Relaxed structures: LaAl0.75Ga0.25O3/Ba0.5Sr0.5TiO3 on SrTiO3(001)

Each layer is strained to the substrate's lattice, and an alloy is one ordered cell. In a superlattice, the layers' middles were held while the interfaces relaxed.

Bulk LaAl0.75Ga0.25O3, strained in its (001) plane, started from a⁻a⁻c⁻ tilts (LaAl0.75Ga0.25O3), relaxed in r2SCAN:
{"group": "P-1", "cell": {"a": 5.524, "b": 5.524, "c": 7.488, "alpha": 90.01, "beta": 90.03, "gamma": 90.0}, "sites": [["Al", "1a", 0, 0, 0], ["Al", "1b", 0, 0, 0.5], ["Al", "1e", 0.5, 0.5, 0], ["Ga", "1h", 0.5, 0.5, 0.5], ["La", "2i", 0.0009, 0.5002, 0.2489], ["La", "2i", 0.4991, 0.0015, 0.7511], ["O", "2i", 0.0003, 0.0537, 0.2486], ["O", "2i", 0.2422, 0.248, 0.5288], ["O", "2i", 0.2483, 0.758, 0.4718], ["O", "2i", 0.2489, 0.7492, 0.0272], ["O", "2i", 0.2505, 0.2491, 0.9722], ["O", "2i", 0.499, 0.4447, 0.2447]]}

A superlattice of the two layers (10 Al, 5 Ba, 3 Ga, 13 La, 72 O, 6 Sr and 11 Ti atoms), relaxed in r2SCAN:
120
Lattice="5.524 0 0 0 5.524 0 -0.0044 0.0195 46.2241" pbc="T T T"
O 4.146 1.372 0.081
Al 2.784 2.741 0.06
O 4.195 4.074 0.099
Ti 5.495 5.501 0.074
O 2.681 2.747 1.988
Sr 5.517 2.745 2.035
O 0.061 5.519 2.001
Ba 2.76 5.51 2.002
Ti 2.75 2.751 3.937
O 1.353 1.39 4.011
O 4.162 1.394 3.958
O 1.349 4.114 4.009
O 4.16 4.117 3.956
Ti 0.002 5.514 4.013
O 2.774 2.758 5.978
Sr 5.519 2.757 5.979
Ba 2.761 5.519 5.973
O 5.51 5.519 5.971
O 1.36 1.402 7.959
O 4.164 1.402 7.959
Ti 2.762 2.762 7.959
O 1.36 4.122 7.959
O 4.164 4.122 7.959
Ti 0 5.524 7.959
Sr 0 2.762 9.949
O 2.762 2.762 9.949
O 0 5.524 9.949
Ba 2.762 5.524 9.949
O 1.36 1.402 11.939
O 4.164 1.402 11.939
Ti 2.762 2.762 11.939
O 1.36 4.122 11.939
O 4.164 4.122 11.939
Ti 0 5.524 11.939
Sr 0 2.762 13.929
O 2.762 2.762 13.929
O 0 5.524 13.929
Ba 2.762 5.524 13.929
O 1.355 1.401 15.908
O 4.16 1.402 15.948
Ti 2.755 2.761 15.927
O 1.357 4.121 15.908
O 4.162 4.117 15.948
Ti 0.007 5.524 15.928
O 2.688 2.758 17.923
Sr 5.522 2.76 17.887
O 0.051 5.522 17.921
Ba 2.768 5.521 17.918
O 4.18 1.397 19.855
Ti 2.788 2.755 19.94
O 4.161 4.138 19.858
Ti 5.519 5.517 19.942
O 1.424 1.349 20.047
O 1.405 4.147 20.039
Sr 0.014 2.751 21.884
O 2.929 2.762 21.85
La 2.775 5.51 21.946
O 5.334 5.517 21.853
O 1.434 1.328 23.58
O 1.404 4.153 23.584
Al 2.753 2.751 23.732
Al 0.026 5.513 23.751
O 4.15 1.372 23.882
O 4.128 4.161 23.885
O 0.26 0.012 25.609
La 5.52 2.731 25.578
O 2.493 2.764 25.574
La 2.756 5.497 25.603
O 4.092 1.274 27.291
O 4.259 4.081 27.285
Ga 2.768 2.762 27.491
Al 5.519 5.524 27.492
O 1.274 1.437 27.689
O 1.437 4.254 27.689
La 2.76 0.029 29.379
La 0.007 2.793 29.371
O 3.059 2.759 29.41
O 5.234 5.514 29.38
O 1.385 1.381 31.043
O 1.373 4.146 31.044
Al 2.76 2.77 31.248
Al -0.002 5.532 31.248
O 4.148 1.393 31.452
O 4.135 4.158 31.454
O 2.455 2.772 33.08
La 5.514 2.765 33.112
O 0.294 5.536 33.11
La 2.761 5.528 33.112
O 4.149 1.346 34.78
O 4.187 4.161 34.779
Ga 2.76 2.773 34.992
Al -0.002 5.535 34.992
O 1.332 1.384 35.205
O 1.37 4.199 35.204
La 2.759 0.017 36.873
La 0.005 2.78 36.872
O 3.064 2.773 36.904
O 5.226 5.533 36.874
O 1.366 1.406 38.534
O 1.391 4.17 38.54
Al 5.518 0.021 38.732
Al 2.764 2.781 38.736
O 4.133 1.386 38.935
O 4.151 4.15 38.939
La 2.759 0.046 40.595
O 2.472 2.756 40.571
La 5.519 2.809 40.6
O 0.278 5.529 40.592
O 4.279 1.473 42.303
O 4.064 4.291 42.29
Ga 2.755 2.772 42.488
Al 0.009 5.534 42.456
O 1.466 1.248 42.677
O 1.243 4.07 42.666
O 5.297 5.536 44.335
La 5.518 2.74 44.398
O 3.004 2.796 44.399
La 2.763 5.498 44.373
O 1.39 1.417 46.093
O 1.423 4.148 46.098
